Relaxed structures from a DFT study of SiH2Cl2 adsorbed on bare hexagonal La2O3(0001)

They can include metastable forms and reference structures, such as a clean host or a free molecule. Learned potentials proposed many of the starting structures, and made any amorphous part.

A slab (Cl2H2La36O54Si), relaxed in r2SCAN+rVV10 with the first 45 atoms held:
95
Lattice="11.7859 0 0 -5.893 10.2069 0 0 0 31" pbc="T T F"
O 1.963 1.134 5
O 5.891 1.134 5
O 9.82 1.134 5
O -0.001 4.536 5
O 3.927 4.536 5
O 7.856 4.536 5
O -1.966 7.938 5
O 1.963 7.938 5
O 5.891 7.938 5
La -0.001 2.267 5.603
La 3.928 2.267 5.603
La 7.856 2.267 5.603
La -1.965 5.67 5.603
La 1.963 5.67 5.603
La 5.892 5.67 5.603
La -3.93 9.072 5.603
La -0.001 9.072 5.603
La 3.928 9.072 5.603
O 3.926 0 7.106
O 7.855 0 7.106
O 11.784 0 7.106
O 1.962 3.402 7.106
O 5.891 3.402 7.106
O 9.819 3.402 7.106
O -0.002 6.805 7.106
O 3.926 6.805 7.106
O 7.855 6.805 7.106
La 1.96 1.131 8.585
La 5.888 1.131 8.585
La 9.817 1.131 8.585
La -0.005 4.533 8.585
La 3.924 4.533 8.585
La 7.853 4.533 8.585
La -1.969 7.936 8.585
La 1.96 7.936 8.585
La 5.888 7.936 8.585
O -0.004 2.265 9.241
O 3.924 2.265 9.241
O 7.853 2.265 9.241
O -1.968 5.668 9.241
O 1.96 5.668 9.241
O 5.889 5.668 9.241
O -3.933 9.07 9.241
O -0.004 9.07 9.241
O 3.924 9.07 9.241
O 5.855 1.134 11.036
O 9.831 1.102 10.985
O 2.008 7.968 10.977
O 5.855 7.951 10.977
O 1.964 1.133 11.056
O -0.043 4.526 11.089
O 3.949 4.498 11.057
O 7.878 4.556 11.073
O -1.976 7.931 11.104
La -0.027 2.247 11.695
La 7.864 2.246 11.697
La 3.913 2.26 11.676
La -1.967 5.681 11.743
La 1.96 5.688 11.706
La 5.896 5.698 11.684
La -3.985 9.048 11.677
La 0.044 9.05 11.675
La 3.932 9.078 11.679
O 7.567 6.929 13.123
O 0.317 6.969 13.08
O 11.748 0 13.169
O 7.822 0.114 13.245
O 1.921 3.435 13.195
O 3.925 6.745 13.193
O -1.942 10.175 13.234
O 9.686 3.046 13.26
O 6.097 3.343 13.307
O -1.942 5.74 14.266
La -1.983 8.042 14.573
La 1.975 1.116 14.653
La 5.813 1.058 14.664
La 9.895 1.095 14.712
La 0.03 4.467 14.742
La 3.922 4.553 14.699
La 7.85 4.569 14.661
La 1.942 7.897 14.712
La 5.891 7.909 14.709
O 3.919 2.276 15.191
O 0.065 2.198 15.254
O 5.916 5.638 15.326
O -0.039 9.028 15.262
O -3.928 9.069 15.289
O 3.921 9.053 15.26
O 1.956 5.626 15.351
O 7.775 2.21 15.801
Cl -1.98 4.332 16.944
Si 7.67 2.255 17.422
Cl 6.075 0.945 17.861
H 7.198 3.538 17.971
H 8.83 1.651 18.105

A slab (Cl2H2La36O54Si), relaxed in r2SCAN+rVV10 with the first 45 atoms held:
95
Lattice="11.7859 0 0 -5.893 10.2069 0 0 0 31" pbc="T T F"
O 1.963 1.134 5
O 5.891 1.134 5
O 9.82 1.134 5
O -0.001 4.536 5
O 3.927 4.536 5
O 7.856 4.536 5
O -1.966 7.938 5
O 1.963 7.938 5
O 5.891 7.938 5
La -0.001 2.267 5.603
La 3.928 2.267 5.603
La 7.856 2.267 5.603
La -1.965 5.67 5.603
La 1.963 5.67 5.603
La 5.892 5.67 5.603
La -3.93 9.072 5.603
La -0.001 9.072 5.603
La 3.928 9.072 5.603
O 3.926 0 7.106
O 7.855 0 7.106
O 11.784 0 7.106
O 1.962 3.402 7.106
O 5.891 3.402 7.106
O 9.819 3.402 7.106
O -0.002 6.805 7.106
O 3.926 6.805 7.106
O 7.855 6.805 7.106
La 1.96 1.131 8.585
La 5.888 1.131 8.585
La 9.817 1.131 8.585
La -0.005 4.533 8.585
La 3.924 4.533 8.585
La 7.853 4.533 8.585
La -1.969 7.936 8.585
La 1.96 7.936 8.585
La 5.888 7.936 8.585
O -0.004 2.265 9.241
O 3.924 2.265 9.241
O 7.853 2.265 9.241
O -1.968 5.668 9.241
O 1.96 5.668 9.241
O 5.889 5.668 9.241
O -3.933 9.07 9.241
O -0.004 9.07 9.241
O 3.924 9.07 9.241
O 1.96 1.132 11.038
O 5.889 1.132 11.036
O 9.817 1.149 11.018
O 0.008 4.525 11.018
O 3.925 4.533 11.028
O 7.841 4.525 11.017
O 1.942 7.926 11.033
O 5.907 7.927 11.034
O -1.969 7.95 11.024
La -0.011 2.264 11.68
La 3.925 2.265 11.68
La 7.858 2.264 11.681
La -1.969 5.666 11.686
La 1.96 5.666 11.677
La 5.89 5.666 11.678
La -3.93 9.071 11.69
La -0.008 9.071 11.689
La 3.924 9.075 11.685
O 3.924 6.828 13.15
O 2.005 10.189 13.127
O 5.838 10.195 13.128
O 3.927 0.006 13.153
O 1.957 3.416 13.168
O 5.891 3.416 13.166
O -1.97 3.477 13.176
O -3.857 6.739 13.198
O -0.078 6.737 13.198
La 1.966 1.143 14.643
La 5.879 1.138 14.644
La 0.068 4.502 14.647
La 9.817 1.115 14.664
La 3.925 4.533 14.665
La 7.783 4.498 14.65
La 1.976 7.94 14.664
La 5.869 7.939 14.665
La -1.972 7.993 14.691
O 0.003 2.248 15.194
O 7.844 2.242 15.191
O 3.924 2.268 15.241
O 1.98 5.673 15.228
O 5.87 5.673 15.229
O -3.957 9.096 15.158
O 0.014 9.09 15.168
O 3.923 9.067 15.277
O -1.967 5.641 15.496
H 8.488 4.608 17.102
H -0.601 4.669 17.106
Si -1.965 5.321 17.209
Cl -2.025 7.434 17.65
Cl -1.958 4.807 19.321

A slab (Cl2H2La36O54Si), relaxed in r2SCAN+rVV10 with the first 45 atoms held:
95
Lattice="11.7859 0 0 -5.893 10.2069 0 0 0 31" pbc="T T F"
O 1.963 1.134 5
O 5.891 1.134 5
O 9.82 1.134 5
O -0.001 4.536 5
O 3.927 4.536 5
O 7.856 4.536 5
O -1.966 7.938 5
O 1.963 7.938 5
O 5.891 7.938 5
La -0.001 2.267 5.603
La 3.928 2.267 5.603
La 7.856 2.267 5.603
La -1.965 5.67 5.603
La 1.963 5.67 5.603
La 5.892 5.67 5.603
La -3.93 9.072 5.603
La -0.001 9.072 5.603
La 3.928 9.072 5.603
O 3.926 0 7.106
O 7.855 0 7.106
O 11.784 0 7.106
O 1.962 3.402 7.106
O 5.891 3.402 7.106
O 9.819 3.402 7.106
O -0.002 6.805 7.106
O 3.926 6.805 7.106
O 7.855 6.805 7.106
La 1.96 1.131 8.585
La 5.888 1.131 8.585
La 9.817 1.131 8.585
La -0.005 4.533 8.585
La 3.924 4.533 8.585
La 7.853 4.533 8.585
La -1.969 7.936 8.585
La 1.96 7.936 8.585
La 5.888 7.936 8.585
O -0.004 2.265 9.241
O 3.924 2.265 9.241
O 7.853 2.265 9.241
O -1.968 5.668 9.241
O 1.96 5.668 9.241
O 5.889 5.668 9.241
O -3.933 9.07 9.241
O -0.004 9.07 9.241
O 3.924 9.07 9.241
O 1.974 1.124 11.017
O 5.887 1.131 11.038
O 9.805 1.124 11.025
O -0.004 4.548 11.018
O 3.909 4.524 11.017
O 7.87 4.522 11.033
O -1.968 7.936 11.029
O 1.96 7.935 11.038
O 5.887 7.956 11.033
La -0.002 2.266 11.688
La 3.922 2.271 11.681
La 7.854 2.262 11.689
La -1.967 5.668 11.677
La 1.965 5.662 11.68
La 5.885 5.665 11.686
La -3.932 9.071 11.678
La -0.004 9.07 11.679
La 3.922 9.072 11.689
O 5.875 3.448 13.127
O 3.959 6.764 13.127
O 0.016 0.093 13.198
O -1.877 3.366 13.199
O 1.893 3.361 13.173
O -0.018 6.792 13.169
O 7.829 6.789 13.152
O -1.984 10.196 13.169
O 1.952 10.2 13.155
La 5.885 1.119 14.643
La -0.011 4.612 14.649
La 1.948 7.938 14.643
La 2.025 1.085 14.65
La 9.767 1.102 14.693
La 3.939 4.542 14.666
La 7.841 4.546 14.666
La -1.967 7.936 14.664
La 5.896 7.918 14.665
O 3.946 2.268 15.191
O 7.822 2.272 15.167
O -1.983 5.681 15.23
O 1.973 5.684 15.193
O -3.927 9.05 15.231
O 3.915 9.039 15.164
O -0.006 9.068 15.243
O 5.892 5.669 15.279
O 0.018 2.279 15.498
H 1.564 1.618 17.105
H 0.209 3.95 17.105
Si 0.297 2.441 17.209
Cl 10.259 1.377 17.656
Cl 0.743 2.703 19.321

A slab (Cl2H2La36O54Si), relaxed in r2SCAN+rVV10 with the first 45 atoms held:
95
Lattice="11.7859 0 0 -5.893 10.2069 0 0 0 31" pbc="T T F"
O 1.963 1.134 5
O 5.891 1.134 5
O 9.82 1.134 5
O -0.001 4.536 5
O 3.927 4.536 5
O 7.856 4.536 5
O -1.966 7.938 5
O 1.963 7.938 5
O 5.891 7.938 5
La -0.001 2.267 5.603
La 3.928 2.267 5.603
La 7.856 2.267 5.603
La -1.965 5.67 5.603
La 1.963 5.67 5.603
La 5.892 5.67 5.603
La -3.93 9.072 5.603
La -0.001 9.072 5.603
La 3.928 9.072 5.603
O 3.926 0 7.106
O 7.855 0 7.106
O 11.784 0 7.106
O 1.962 3.402 7.106
O 5.891 3.402 7.106
O 9.819 3.402 7.106
O -0.002 6.805 7.106
O 3.926 6.805 7.106
O 7.855 6.805 7.106
La 1.96 1.131 8.585
La 5.888 1.131 8.585
La 9.817 1.131 8.585
La -0.005 4.533 8.585
La 3.924 4.533 8.585
La 7.853 4.533 8.585
La -1.969 7.936 8.585
La 1.96 7.936 8.585
La 5.888 7.936 8.585
O -0.004 2.265 9.241
O 3.924 2.265 9.241
O 7.853 2.265 9.241
O -1.968 5.668 9.241
O 1.96 5.668 9.241
O 5.889 5.668 9.241
O -3.933 9.07 9.241
O -0.004 9.07 9.241
O 3.924 9.07 9.241
O 9.849 1.134 10.986
O 1.93 1.153 10.977
O -0.008 4.476 10.977
O 7.834 4.561 11.035
O 5.881 1.099 11.073
O 3.966 4.53 11.056
O -1.969 7.944 11.105
O 5.888 7.933 11.056
O 1.947 7.973 11.091
La 3.9 2.245 11.684
La -0.008 2.254 11.679
La 7.875 2.267 11.697
La -1.927 5.635 11.675
La 1.943 5.657 11.705
La 5.887 5.68 11.674
La -3.942 9.127 11.678
La -0.016 9.062 11.742
La 3.929 9.099 11.696
O 3.671 0.184 13.125
O 0.013 6.439 13.082
O 11.76 0.024 13.166
O 2.01 3.425 13.193
O 9.701 3.37 13.243
O -3.898 6.791 13.237
O 3.876 6.814 13.196
O 8.09 0.294 13.263
O 6.038 3.252 13.308
O -0.055 9.01 14.263
La -2.07 7.895 14.573
La 1.983 1.143 14.709
La 5.855 1.115 14.657
La 9.883 1.082 14.714
La 3.907 4.525 14.7
La 0.019 4.567 14.711
La 7.877 4.637 14.667
La 2.03 7.936 14.742
La 5.905 7.929 14.653
O 5.876 5.667 15.198
O 4.012 9.044 15.25
O 0.005 2.275 15.257
O 3.963 2.256 15.33
O -1.95 5.72 15.264
O -3.932 9.066 15.288
O 1.993 5.689 15.354
O 7.854 2.359 15.805
Cl 1.138 9.738 16.944
Si 7.782 2.424 17.427
Cl 8.123 4.46 17.866
H 6.445 2.186 17.997
H 8.897 1.718 18.09

A slab (Cl2H2La36O54Si), relaxed in r2SCAN+rVV10 with the first 45 atoms held:
95
Lattice="11.7859 0 0 -5.893 10.2069 0 0 0 31" pbc="T T F"
O 1.963 1.134 5
O 5.891 1.134 5
O 9.82 1.134 5
O -0.001 4.536 5
O 3.927 4.536 5
O 7.856 4.536 5
O -1.966 7.938 5
O 1.963 7.938 5
O 5.891 7.938 5
La -0.001 2.267 5.603
La 3.928 2.267 5.603
La 7.856 2.267 5.603
La -1.965 5.67 5.603
La 1.963 5.67 5.603
La 5.892 5.67 5.603
La -3.93 9.072 5.603
La -0.001 9.072 5.603
La 3.928 9.072 5.603
O 3.926 0 7.106
O 7.855 0 7.106
O 11.784 0 7.106
O 1.962 3.402 7.106
O 5.891 3.402 7.106
O 9.819 3.402 7.106
O -0.002 6.805 7.106
O 3.926 6.805 7.106
O 7.855 6.805 7.106
La 1.96 1.131 8.585
La 5.888 1.131 8.585
La 9.817 1.131 8.585
La -0.005 4.533 8.585
La 3.924 4.533 8.585
La 7.853 4.533 8.585
La -1.969 7.936 8.585
La 1.96 7.936 8.585
La 5.888 7.936 8.585
O -0.004 2.265 9.241
O 3.924 2.265 9.241
O 7.853 2.265 9.241
O -1.968 5.668 9.241
O 1.96 5.668 9.241
O 5.889 5.668 9.241
O -3.933 9.07 9.241
O -0.004 9.07 9.241
O 3.924 9.07 9.241
O 1.947 1.102 10.986
O 5.922 1.134 11.036
O -2.016 7.968 10.977
O 5.922 7.951 10.977
O 9.814 1.133 11.056
O 0.034 4.526 11.089
O 7.829 4.498 11.057
O 3.9 4.556 11.072
O 1.967 7.932 11.105
La 0.018 2.247 11.695
La 3.914 2.246 11.697
La 7.865 2.26 11.675
La -1.969 5.688 11.705
La 1.958 5.681 11.742
La 5.882 5.699 11.684
La 3.977 9.049 11.678
La -3.94 9.078 11.679
La -0.054 9.051 11.675
O 4.211 6.928 13.124
O -0.328 6.968 13.082
O 0.029 0.001 13.168
O 3.956 0.113 13.244
O -1.932 3.434 13.196
O 7.851 6.746 13.193
O 1.934 10.178 13.236
O 2.097 3.046 13.262
O 5.684 3.343 13.308
O 1.932 5.741 14.262
La 1.975 8.043 14.572
La 1.884 1.097 14.713
La 5.965 1.059 14.667
La 9.804 1.118 14.654
La -0.04 4.471 14.744
La 3.926 4.57 14.659
La 7.854 4.552 14.699
La -1.952 7.897 14.711
La 5.886 7.909 14.709
O 7.858 2.276 15.197
O -0.071 2.2 15.252
O 5.861 5.638 15.328
O 0.031 9.028 15.263
O -3.93 9.055 15.258
O 3.92 9.07 15.289
O -1.967 5.627 15.353
O 4.003 2.215 15.804
Cl 1.97 4.345 16.946
Si 4.095 2.248 17.426
Cl 5.685 0.933 17.868
H 4.56 3.525 17.992
H 2.926 1.639 18.092
